Relaxed structures from a DFT study of these cases:
- bulk polar (Pca21) HfO2; stress-free
- bulk fcc Ir; stress-free
- a shorted capacitor of polar (Pca21) HfO2 (111) between Ir(111) electrodes; 6 cation planes thick, fcc Ir strained to fit the film, abrupt single-domain model

They can include metastable forms, forms that only their symmetry keeps from distorting, and reference structures, such as a clean host or a free molecule. Many lattices were held, and may come from another functional. Learned potentials proposed many of the starting structures, and made any amorphous part.

A periodic stack of film and electrode (24 Hf, 35 Ir and 48 O atoms), relaxed in r2SCAN+rVV10 with its third lattice vector free:
107
Lattice="-3.4706 6.1986 0 -7.2375 0 0 -1.0098 -3.397 29.2269" pbc="T T T"
Hf -8.921 3.208 0.148
O -3.429 1.974 0.481
O -6.948 3.021 0.947
O -9.031 5.294 0.901
O -0.667 0.419 1.626
O -4.571 3.722 1.862
O -3.348 -0.039 2.022
O -9.097 3.187 2.273
O -5.471 1.144 2.725
Hf -3.543 2.004 2.708
Hf -7.266 2.08 2.822
Hf -8.635 5.229 2.942
Hf -5.142 5.311 3.022
O -6.901 4.072 3.458
O -1.759 1.181 3.756
O -10.452 5.071 3.826
O -4.106 2.528 4.583
O -4.569 -0.391 4.884
O -6.824 2.082 4.994
O -5.325 5.298 5.164
O -8.945 3.263 5.621
Hf -6.998 4.106 5.664
Hf -1.402 1.15 5.849
Hf -3.509 4.189 5.767
Hf -5.147 1.229 5.96
O -6.921 -0.019 6.379
O -5.219 3.307 6.7
O -3.204 0.988 6.769
O -7.573 4.621 7.543
O -8.04 1.727 7.803
O -10.285 4.19 7.922
O -5.329 1.206 8.094
O -1.708 -0.822 8.534
Hf -7.009 0.02 8.601
Hf -3.512 0.094 8.704
Hf -4.872 3.27 8.787
Hf -8.613 3.339 8.895
O -3.155 2.088 9.315
O -5.231 -0.78 9.648
O -6.668 3.092 9.717
O -7.598 0.543 10.476
O -4.24 3.877 10.695
O -3.045 0.07 10.854
O -8.786 3.321 11.04
O -5.178 1.271 11.497
Hf -3.237 2.126 11.501
Hf -6.995 2.188 11.634
Hf -4.854 -0.844 11.73
Hf -1.361 -0.77 11.871
O -6.578 4.181 12.287
O -8.742 1.326 12.596
O -6.652 -0.911 12.681
O -3.918 2.809 13.259
O -4.145 -0.213 13.629
O -6.585 2.169 13.765
O -1.526 -0.728 14.054
O -8.608 3.491 14.313
Hf -6.727 4.246 14.485
Hf -4.868 1.355 14.634
Hf -10.462 4.258 14.606
Hf -8.293 1.277 14.67
O -6.475 0.11 15.204
O -2.957 1.63 15.313
O -5.022 3.355 15.377
Ir -3.801 -1.257 17.307
Ir -5.85 0.5 17.262
Ir -8.423 -0.353 17.429
Ir -3.164 1.428 17.359
Ir -7.844 2.322 17.36
Ir -5.231 3.217 17.401
Ir -9.849 4.089 17.421
Ir -4.283 0.246 19.503
Ir -6.295 1.999 19.529
Ir -2.265 -1.536 19.568
Ir -6.88 -0.644 19.609
Ir -8.906 1.133 19.586
Ir -3.695 2.89 19.551
Ir -8.316 3.797 19.603
Ir -7.947 -1.812 21.782
Ir -5.332 -0.916 21.789
Ir -2.736 -0.039 21.806
Ir -7.356 0.85 21.807
Ir -4.762 1.724 21.771
Ir -9.382 2.607 21.79
Ir -6.772 3.505 21.789
Ir -6.389 -2.087 23.944
Ir -8.436 -0.337 24.029
Ir -5.803 0.561 24.02
Ir -3.213 1.444 24.01
Ir -7.838 2.33 24.025
Ir -5.252 3.21 24.003
Ir -3.782 -1.196 24.053
Ir -10.918 2.952 26.122
Ir -4.87 -2.385 26.183
Ir -2.23 -1.525 26.234
Ir -6.843 -0.622 26.16
Ir -8.906 1.16 26.16
Ir -4.293 0.278 26.263
Ir -6.327 2.038 26.253
O -8.905 1.092 28.139
O -2.086 -1.773 28.282
O -4.338 0.712 28.389
O -6.621 -2.24 28.719
O -6.507 1.896 28.731
Hf -4.543 2.751 28.985
Hf -6.174 -0.25 29.137
Hf -8.377 2.788 29.163
